Relaxed structures from a DFT study of HF adsorbed on a free monolayer of MoS2, with one top S in 16 missing

They can include metastable forms and reference structures, such as a clean host or a free molecule. Learned potentials proposed many of the starting structures, and made any amorphous part.

A slab (FHMo16S31), relaxed in r2SCAN+rVV10 with the first atom held:
49
Lattice="12.6927 0 0 -6.3464 10.9922 0 0 0 20" pbc="T T F"
S 1.587 0.916 5.052
S 11.075 0.915 5.05
S 6.331 9.178 5.002
S 4.748 0.936 5.101
S 7.914 0.935 5.099
S -0.014 3.68 5.075
S 3.168 3.677 5.091
S 6.33 3.679 5.101
S 9.494 3.677 5.095
S -1.603 6.432 5.076
S 1.573 6.431 5.076
S 4.767 6.426 5.052
S 7.893 6.426 5.053
S -3.196 9.2 5.052
S -0.015 9.19 5.09
S 3.165 9.2 5.051
Mo -0.016 1.818 6.606
Mo 3.153 1.839 6.644
Mo 9.51 1.834 6.643
Mo -1.601 4.598 6.633
Mo 1.576 4.595 6.633
Mo 4.751 4.608 6.645
Mo 7.906 4.611 6.646
Mo -3.216 7.361 6.607
Mo -0.015 7.352 6.633
Mo 3.185 7.362 6.607
Mo 6.33 7.403 6.57
Mo -4.823 10.066 6.57
Mo -1.614 10.095 6.644
Mo 1.583 10.095 6.644
Mo 4.792 10.066 6.569
Mo 6.332 1.85 6.66
S 1.525 0.863 8.162
S 4.734 0.928 8.209
S 7.928 0.926 8.209
S 11.139 0.859 8.162
S -0.014 3.659 8.173
S 3.154 3.684 8.197
S 6.328 3.694 8.21
S 9.508 3.686 8.188
S -1.62 6.443 8.172
S 1.591 6.442 8.173
S 4.782 6.507 8.163
S 7.877 6.509 8.163
S -3.273 9.174 8.162
S -0.015 9.175 8.197
S 3.242 9.174 8.162
H 9.673 2.824 10.32
F 9.779 2.219 11.019

A slab (FHMo16S31), relaxed in r2SCAN+rVV10 with the first atom held:
49
Lattice="12.6927 0 0 -6.3464 10.9922 0 0 0 20" pbc="T T F"
S 1.587 0.916 5.052
S 6.331 9.177 5.01
S 4.748 0.935 5.1
S 7.914 0.935 5.1
S 11.075 0.916 5.052
S -0.015 3.678 5.078
S 3.167 3.675 5.091
S 6.331 3.677 5.1
S 9.495 3.675 5.091
S -1.604 6.43 5.078
S 1.574 6.43 5.078
S 4.767 6.424 5.052
S 7.896 6.424 5.052
S -3.195 9.199 5.052
S -0.015 9.188 5.091
S 3.164 9.199 5.052
Mo -0.015 1.816 6.609
Mo 3.152 1.838 6.645
Mo 9.51 1.838 6.644
Mo -1.607 4.594 6.634
Mo 1.576 4.594 6.634
Mo 4.751 4.607 6.644
Mo 7.912 4.607 6.644
Mo -3.217 7.361 6.609
Mo -0.015 7.35 6.634
Mo 3.186 7.361 6.609
Mo 6.331 7.394 6.572
Mo -4.817 10.068 6.572
Mo -1.614 10.093 6.644
Mo 1.584 10.093 6.644
Mo 4.787 10.068 6.572
Mo 6.331 1.849 6.659
S 1.528 0.864 8.164
S 4.734 0.927 8.209
S 7.928 0.927 8.208
S 11.134 0.864 8.164
S -0.015 3.658 8.174
S 3.154 3.683 8.197
S 6.331 3.693 8.208
S 9.508 3.683 8.197
S -1.621 6.44 8.174
S 1.591 6.44 8.174
S 4.782 6.501 8.164
S 7.88 6.501 8.164
S -3.27 9.174 8.164
S -0.015 9.173 8.197
S 3.239 9.174 8.164
H 6.332 9.178 9.038
F 6.332 9.181 9.972

A slab (FHMo16S31), relaxed in r2SCAN+rVV10 with the first atom held:
49
Lattice="12.6927 0 0 -6.3464 10.9922 0 0 0 20" pbc="T T F"
S 1.587 0.916 5.052
S 6.331 9.18 5.005
S 4.748 0.939 5.102
S 7.914 0.939 5.102
S 11.075 0.917 5.052
S -0.016 3.683 5.082
S 3.169 3.679 5.091
S 6.331 3.68 5.103
S 9.492 3.679 5.091
S -1.606 6.435 5.077
S 1.575 6.435 5.077
S 4.768 6.428 5.054
S 7.893 6.428 5.054
S -3.197 9.203 5.053
S -0.015 9.192 5.091
S 3.165 9.203 5.053
Mo -0.015 1.815 6.608
Mo 3.152 1.841 6.645
Mo 9.51 1.842 6.646
Mo -1.613 4.601 6.634
Mo 1.582 4.601 6.634
Mo 4.751 4.61 6.646
Mo 7.91 4.61 6.647
Mo -3.216 7.365 6.609
Mo -0.016 7.354 6.633
Mo 3.185 7.365 6.609
Mo 6.331 7.404 6.572
Mo -4.823 10.069 6.572
Mo -1.614 10.097 6.646
Mo 1.583 10.097 6.646
Mo 4.791 10.069 6.572
Mo 6.331 1.853 6.661
S 1.525 0.863 8.165
S 4.733 0.93 8.21
S 7.929 0.93 8.21
S 11.136 0.863 8.165
S -0.015 3.664 8.163
S 3.156 3.686 8.199
S 6.331 3.696 8.211
S 9.506 3.686 8.199
S -1.623 6.446 8.174
S 1.592 6.446 8.174
S 4.783 6.509 8.165
S 7.878 6.509 8.165
S -3.273 9.176 8.164
S -0.016 9.176 8.198
S 3.242 9.177 8.164
H -0.013 2.902 10.327
F -0.012 2.337 11.065
